Relaxed structures: Pna21 ZnCl2(010) on P42/mnm MgF2(110)

1 cell of ZnCl2(010) on 2 of MgF2(110), with [001] along [001]; the film is strained by +1.9% and +0.0% in the plane and −1.0% along its normal. The learned potential PET-MAD placed the film on the substrate, for up to three pairs of terminations. DFT then relaxed up to 6 Å on each side of the interface, with the rest of the substrate held and the rest of the film rigid, and the same atoms of each slab alone.

The interface (20 Cl, 48 F, 24 Mg and 10 Zn atoms), relaxed in r2SCAN+rVV10:
102
Lattice="6.0533 0 0 0 6.4861 0 0 0 51.2" pbc="T T F"
F 3.024 0.006 6.764
F 6.051 0.006 6.764
Mg 1.512 0.001 7.915
Mg 4.538 0.001 7.915
F 1.515 2.018 7.962
F 4.542 2.018 7.962
F 1.515 4.469 7.951
F 4.542 4.469 7.951
Mg 0.002 3.244 8.17
Mg 3.028 3.244 8.17
F 3.025 6.482 9.321
F 6.051 6.482 9.321
F 0 3.248 10.077
F 3.027 3.248 10.077
Mg 0 0 11.294
Mg 3.027 0 11.294
F 1.514 1.288 11.326
F 4.54 1.288 11.326
F 1.514 5.201 11.332
F 4.541 5.201 11.332
Mg 1.513 3.245 11.374
Mg 4.54 3.245 11.374
F 0 3.243 12.624
F 3.027 3.243 12.624
F 0 0 13.308
F 3.027 0 13.308
Mg 1.513 0 14.588
Mg 4.54 0 14.588
F 1.513 1.963 14.588
F 4.54 1.963 14.588
Mg 0 3.243 14.588
Mg 3.027 3.243 14.588
F 1.513 4.523 14.588
F 4.54 4.523 14.588
F 0 0 15.867
F 3.027 0 15.867
F 0 3.243 16.551
F 3.027 3.243 16.551
Mg 0 0 17.831
Mg 3.027 0 17.831
F 1.513 1.28 17.831
F 4.54 1.28 17.831
Mg 1.513 3.243 17.831
Mg 4.54 3.243 17.831
F 1.513 5.206 17.831
F 4.54 5.206 17.831
F 0 3.243 19.11
F 3.027 3.243 19.11
F 0 0 19.794
F 3.027 0 19.794
F 1.503 1.958 21.101
F 4.545 1.957 21.092
Mg 3.025 3.241 21.089
Mg 6.049 3.244 21.116
F 1.506 4.521 21.079
F 4.541 4.521 21.067
Mg 1.506 6.481 21.078
Mg 4.548 6.481 21.062
F 3.041 6.477 22.337
F 6.041 6.448 22.379
F 3.029 3.275 23.041
F 6.025 3.278 23.118
Mg 3.026 0.045 24.258
F 1.506 1.279 24.254
F 4.559 1.261 24.373
Mg 4.488 3.243 24.42
Mg 1.514 3.25 24.408
F 1.567 5.229 24.352
Mg 0.017 6.48 24.36
F 4.501 5.248 24.465
F 2.989 3.062 25.577
F 6.017 3.42 25.721
Cl 0.413 0.14 26.819
Zn 5.763 4.588 27.346
Cl 3.534 4.978 27.658
Cl 0.484 3.511 29.144
Cl 3.522 1.527 29.28
Zn 2.754 3.65 29.318
Cl 0.461 0.436 31.099
Zn 2.74 0.392 31.096
Cl 3.429 4.719 31.205
Cl 3.491 1.377 32.999
Zn 5.763 1.464 32.996
Cl 0.475 3.597 33.007
Cl 0.476 0.353 34.832
Cl 3.491 4.619 34.837
Zn 5.764 4.705 34.845
Cl 3.502 1.459 36.732
Zn 2.736 3.592 36.724
Cl 0.463 3.677 36.732
Cl 0.461 0.437 38.566
Zn 2.734 0.352 38.57
Cl 3.498 4.703 38.563
Cl 3.494 1.37 40.465
Zn 5.77 1.414 40.48
Cl 0.485 3.549 40.528
Cl 0.51 0.312 42.296
Cl 3.517 4.632 42.392
Zn 5.787 4.663 42.382
Zn 2.661 2.998 43.695
Cl 0.578 3.652 44.234
Cl 3.654 1.289 44.41

The strained slab of Pna21 ZnCl2(010) alone (20 Cl and 10 Zn atoms), relaxed in r2SCAN+rVV10:
30
Lattice="6.0533 0 0 0 6.4861 0 0 0 30.72" pbc="T T F"
Cl 0.634 0.492 6.764
Cl 3.609 4.646 6.943
Zn 5.687 5.279 7.492
Cl 0.489 3.649 8.784
Zn 2.759 3.637 8.787
Cl 3.54 1.504 8.866
Cl 3.513 4.746 10.638
Cl 0.465 0.438 10.689
Zn 2.739 0.398 10.671
Cl 3.487 1.37 12.586
Zn 5.76 1.458 12.583
Cl 0.471 3.59 12.594
Cl 0.472 0.347 14.419
Cl 3.488 4.612 14.424
Zn 5.761 4.698 14.432
Cl 3.498 1.452 16.319
Zn 2.732 3.585 16.311
Cl 0.459 3.671 16.319
Cl 3.494 4.696 18.15
Zn 2.731 0.345 18.157
Cl 0.458 0.43 18.153
Cl 3.491 1.363 20.053
Zn 5.767 1.407 20.067
Cl 0.482 3.543 20.116
Cl 0.506 0.306 21.883
Cl 3.514 4.626 21.979
Zn 5.784 4.656 21.969
Zn 2.657 2.992 23.282
Cl 0.575 3.646 23.822
Cl 3.651 1.282 23.997

The interface (20 Cl, 48 F, 24 Mg and 10 Zn atoms), relaxed in r2SCAN+rVV10:
102
Lattice="6.0533 0 0 0 6.4861 0 0 0 50.4" pbc="T T F"
F 3.024 0.006 6.506
F 6.051 0.006 6.506
Mg 1.512 0.001 7.656
Mg 4.538 0.001 7.656
F 1.515 2.018 7.704
F 4.542 2.018 7.704
F 1.515 4.469 7.693
F 4.542 4.469 7.693
Mg 0.002 3.244 7.911
Mg 3.028 3.244 7.911
F 3.025 6.482 9.062
F 6.051 6.482 9.062
F 0 3.248 9.819
F 3.027 3.248 9.819
Mg 0 0 11.035
Mg 3.027 0 11.035
F 1.514 1.288 11.068
F 4.54 1.288 11.068
Mg 1.513 3.245 11.116
Mg 4.54 3.245 11.116
F 1.514 5.201 11.073
F 4.541 5.201 11.073
F 0 3.243 12.366
F 3.027 3.243 12.366
F 0 0 13.05
F 3.027 0 13.05
Mg 1.513 0 14.329
Mg 4.54 0 14.329
F 1.513 1.963 14.329
F 4.54 1.963 14.329
Mg 0 3.243 14.329
Mg 3.027 3.243 14.329
F 1.513 4.523 14.329
F 4.54 4.523 14.329
F 0 0 15.609
F 3.027 0 15.609
F 0 3.243 16.293
F 3.027 3.243 16.293
Mg 0 0 17.572
Mg 3.027 0 17.572
F 1.513 1.28 17.572
F 4.54 1.28 17.572
Mg 1.513 3.243 17.572
Mg 4.54 3.243 17.572
F 1.513 5.206 17.572
F 4.54 5.206 17.572
F 0 3.243 18.852
F 3.027 3.243 18.852
F 0 0 19.536
F 3.027 0 19.536
F 1.503 1.956 20.825
F 4.545 1.962 20.844
Mg 0.003 3.248 20.843
Mg 3.018 3.237 20.823
F 1.514 4.525 20.807
F 4.535 4.521 20.832
Mg 1.523 6.483 20.813
Mg 4.532 6.485 20.819
F 0.007 6.462 22.074
F 3.023 6.485 22.136
F 2.984 3.23 22.773
F 0.014 3.293 22.837
F 4.594 1.273 24.024
Mg 0.016 6.453 23.988
Mg 3.037 0.034 24.144
F 1.476 1.264 24.094
Mg 4.49 3.275 24.05
F 1.52 5.221 24.124
F 4.557 5.244 24.116
Mg 1.514 3.238 24.196
F 3.059 3.378 25.307
F 5.927 3.008 25.428
Cl 3.168 0.821 26.638
Cl 0.204 6.099 26.705
Zn 5.157 1.745 26.807
Zn 5.371 4.861 28.444
Cl 0.134 2.741 28.521
Cl 3.135 4.56 28.575
Cl 0.113 5.846 30.33
Zn 2.391 5.777 30.348
Cl 3.158 1.42 30.38
Cl 0.108 2.463 32.209
Zn 2.381 2.549 32.217
Cl 3.146 4.683 32.203
Zn 5.406 1.436 34.095
Cl 3.132 1.522 34.103
Cl 0.118 5.789 34.103
Cl 0.114 2.547 35.934
Zn 5.404 4.682 35.942
Cl 3.131 4.767 35.937
Cl 3.145 1.441 37.837
Cl 0.107 5.707 37.829
Zn 2.38 5.795 37.825
Cl 0.114 2.445 39.683
Zn 2.387 2.544 39.679
Cl 3.138 4.688 39.669
Zn 5.419 1.413 41.581
Cl 3.141 1.576 41.588
Cl 0.161 5.796 41.66
Zn 4.955 4.537 43.057
Cl 0.054 2.643 43.38
Cl 3.128 5.151 43.894

The strained slab of Pna21 ZnCl2(010) alone (20 Cl and 10 Zn atoms), relaxed in r2SCAN+rVV10:
30
Lattice="6.0533 0 0 0 6.4861 0 0 0 32" pbc="T T F"
Cl 3.124 1.9 7.131
Cl 0.055 5.883 7.639
Zn 4.957 1.29 7.962
Cl 0.163 2.551 9.357
Zn 5.42 4.654 9.435
Cl 3.141 4.812 9.426
Cl 3.145 1.443 11.348
Cl 0.116 5.685 11.335
Zn 2.389 5.784 11.332
Cl 0.108 2.463 13.183
Zn 2.381 2.549 13.191
Cl 3.146 4.683 13.178
Zn 5.406 1.436 15.07
Cl 3.132 1.522 15.077
Cl 0.118 5.789 15.078
Cl 0.114 2.547 16.909
Zn 5.404 4.682 16.916
Cl 3.131 4.767 16.912
Cl 3.145 1.441 18.811
Cl 0.107 5.707 18.804
Zn 2.38 5.795 18.8
Cl 3.138 4.688 20.643
Cl 0.114 2.445 20.657
Zn 2.387 2.544 20.654
Zn 5.419 1.413 22.555
Cl 3.141 1.576 22.563
Cl 0.161 5.796 22.634
Zn 4.955 4.537 24.032
Cl 0.054 2.643 24.354
Cl 3.128 5.151 24.869
